Relaxed structures from a DFT study of the gas-phase oxidative addition Ir(acac) + CH3OH → IrH(CH3O)(acac); acac: acetylacetonate

They can include metastable forms and fragments. Learned potentials proposed many of the starting structures.

A free molecule (6 C, 11 H, 1 Ir and 3 O atoms, singlet), relaxed in ωB97X-D3(BJ):
21
pbc="F F F"
Ir -0.555 0.607 0.763
C -1.833 -0.755 -1.899
H -1.688 -1.795 -1.575
H -2.836 -0.41 -1.617
H -1.742 -0.714 -2.997
C -0.803 0.153 -1.292
O -1.036 1.41 -1.116
C 0.469 -0.325 -0.785
H 0.659 -1.401 -0.84
C 1.648 0.595 -0.744
C 2.866 0.328 -1.578
H 3.257 -0.677 -1.351
H 2.586 0.337 -2.644
H 3.637 1.085 -1.383
O 1.555 1.552 0.018
C -0.904 0.025 3.647
H -0.47 -0.976 3.82
H -1.98 -0.091 3.435
H -0.788 0.615 4.572
O -0.208 0.683 2.608
H -1.832 -0.246 0.958

A free molecule (6 C, 11 H, 1 Ir and 3 O atoms, triplet), relaxed in ωB97X-D3(BJ):
21
pbc="F F F"
Ir -0.749 0.178 1.298
C -1.797 -0.934 -2.702
H -1.265 -1.07 -3.652
H -2.299 -1.873 -2.422
H -2.581 -0.17 -2.824
C -0.877 -0.519 -1.585
O -1.485 -0.351 -0.452
C 0.48 -0.349 -1.814
H 0.844 -0.528 -2.825
C 1.435 0.042 -0.833
C 2.883 0.195 -1.229
H 3.062 -0.059 -2.282
H 3.193 1.235 -1.045
H 3.5 -0.448 -0.584
O 1.165 0.28 0.372
C -0.689 0.865 4.182
H -1.176 -0.066 4.519
H -1.452 1.659 4.113
H 0.073 1.161 4.921
O -0.055 0.673 2.936
H -2.213 0.078 1.908

The reactants' complex (6 C, 11 H, 1 Ir and 3 O atoms, singlet), relaxed in ωB97X-D3(BJ):
21
pbc="F F F"
Ir 0.233 1.053 -1.416
C -3.282 -1.247 -0.937
H -3.657 -1.829 -0.085
H -4.019 -0.474 -1.201
H -3.175 -1.911 -1.809
C -1.954 -0.593 -0.642
O -1.483 0.114 -1.588
C -1.334 -0.795 0.612
H -1.868 -1.43 1.32
C -0.112 -0.276 1.051
C 0.397 -0.605 2.434
H 0.545 0.326 3.003
H -0.296 -1.255 2.983
H 1.375 -1.105 2.357
O 0.68 0.491 0.384
C 3.26 1.331 -1.169
H 4.133 1.992 -1.045
H 3.162 0.648 -0.313
H 3.36 0.748 -2.092
O 2.071 2.131 -1.316
H 1.965 2.684 -0.532
